Relaxed crystal structures

Rh2ZnTe (P4/nmm), relaxed in r2SCAN:
{"group": "P4/nmm", "origin": 1, "cell": {"a": 4.038, "c": 9.568}, "sites": [["Zn", "2c", 0, 0.5, -0.0113], ["Rh", "4f", 0, 0, 0.1733], ["Te", "2c", 0, 0.5, 0.34]]}

Ni4Zn3Te (P4/nmm), relaxed in r2SCAN:
{"group": "P4/nmm", "origin": 1, "cell": {"a": 3.773, "c": 16.025}, "sites": [["Zn", "2c", 0, 0.5, 0.0003], ["Zn", "2c", 0, 0.5, 0.2007], ["Zn", "2c", 0, 0.5, -0.2032], ["Ni", "4f", 0, 0, 0.1016], ["Ni", "4f", 0, 0, 0.3048], ["Te", "2c", 0, 0.5, 0.4068]]}

Ir2ZnTe (P4/nmm), relaxed in r2SCAN:
{"group": "P4/nmm", "origin": 1, "cell": {"a": 4.036, "c": 9.659}, "sites": [["Zn", "2c", 0, 0.5, -0.0116], ["Ir", "4f", 0, 0, 0.1767], ["Te", "2c", 0, 0.5, 0.3435]]}

Rh4CdZnTe2 (I4/mmm), relaxed in r2SCAN:
{"group": "I4/mmm", "cell": {"a": 4.07, "c": 19.453}, "sites": [["Cd", "2a", 0, 0, 0], ["Zn", "2b", 0, 0, 0.5], ["Rh", "8g", 0, 0.5, 0.0938], ["Te", "4e", 0, 0, 0.1741]]}

Rh2ZnTe (I4/mmm), relaxed in r2SCAN:
{"group": "I4/mmm", "cell": {"a": 4.044, "c": 18.822}, "sites": [["Zn", "2a", 0, 0, 0], ["Zn", "2b", 0, 0, 0.5], ["Rh", "8g", 0, 0.5, 0.0873], ["Te", "4e", 0, 0, 0.1726]]}

ZnGaIr4Te4 (P-3m1), relaxed in r2SCAN:
{"group": "P-3m1", "cell": {"a": 3.965, "c": 16.414}, "sites": [["Zn", "1a", 0, 0, 0], ["Ga", "1b", 0, 0, 0.5], ["Ir", "2d", "1/3", "2/3", 0.0619], ["Ir", "2d", "1/3", "2/3", 0.5608], ["Te", "2d", "1/3", "2/3", 0.856], ["Te", "2d", "1/3", "2/3", 0.3522]]}

CoRhZnTe (P-4m2), relaxed in r2SCAN:
{"group": "P-4m2", "cell": {"a": 3.857, "c": 9.978}, "sites": [["Zn", "2g", 0, 0.5, -0.0076], ["Rh", "2e", 0, 0, 0.172], ["Co", "2f", 0.5, 0.5, 0.1785], ["Te", "2g", 0, 0.5, 0.3471]]}

Rh3ZnGeTe (P4/nmm), relaxed in r2SCAN:
{"group": "P4/nmm", "origin": 1, "cell": {"a": 4.12, "c": 12.324}, "sites": [["Rh", "2a", 0, 0, 0], ["Ge", "2c", 0, 0.5, 0.123], ["Zn", "2c", 0, 0.5, -0.133], ["Rh", "4f", 0, 0, 0.2507], ["Te", "2c", 0, 0.5, 0.3871]]}

MgRh4ZnTe2 (P4mm), relaxed in r2SCAN:
{"group": "P4mm", "cell": {"a": 4.071, "c": 9.616}, "sites": [["Mg", "1a", 0, 0, -0.009], ["Zn", "1b", 0.5, 0.5, 0.0155], ["Rh", "2c", 0.5, 0, 0.1809], ["Rh", "2c", 0.5, 0, -0.1778], ["Te", "1a", 0, 0, 0.3423], ["Te", "1b", 0.5, 0.5, -0.3411]]}

RuPdZnTe (P-4m2), relaxed in r2SCAN:
{"group": "P-4m2", "cell": {"a": 4.058, "c": 9.6}, "sites": [["Zn", "2g", 0, 0.5, -0.011], ["Pd", "2e", 0, 0, 0.1729], ["Ru", "2f", 0.5, 0.5, 0.1754], ["Te", "2g", 0, 0.5, 0.3441]]}

Rh4HgZnTe2 (P4mm), relaxed in r2SCAN:
{"group": "P4mm", "cell": {"a": 4.057, "c": 9.963}, "sites": [["Hg", "1a", 0, 0, -0.007], ["Zn", "1b", 0.5, 0.5, 0.0213], ["Rh", "2c", 0.5, 0, 0.1887], ["Rh", "2c", 0.5, 0, -0.1891], ["Te", "1a", 0, 0, 0.3472], ["Te", "1b", 0.5, 0.5, -0.344]]}

Rh2ZnTe (R-3m), relaxed in r2SCAN:
{"group": "R-3m", "cell": {"a": 4.074, "c": 27.838}, "sites": [["Rh", "3a", 0, 0, 0], ["Rh", "3b", 0, 0, 0.5], ["Rh", "6c", 0, 0, 0.4007], ["Zn", "6c", 0, 0, 0.3042], ["Te", "6c", 0, 0, 0.1125]]}

Rh2ZnTe (I4/mmm), relaxed in r2SCAN:
{"group": "I4/mmm", "cell": {"a": 4.294, "c": 6.779}, "sites": [["Zn", "2a", 0, 0, 0], ["Te", "2b", 0, 0, 0.5], ["Rh", "4d", 0, 0.5, 0.25]]}
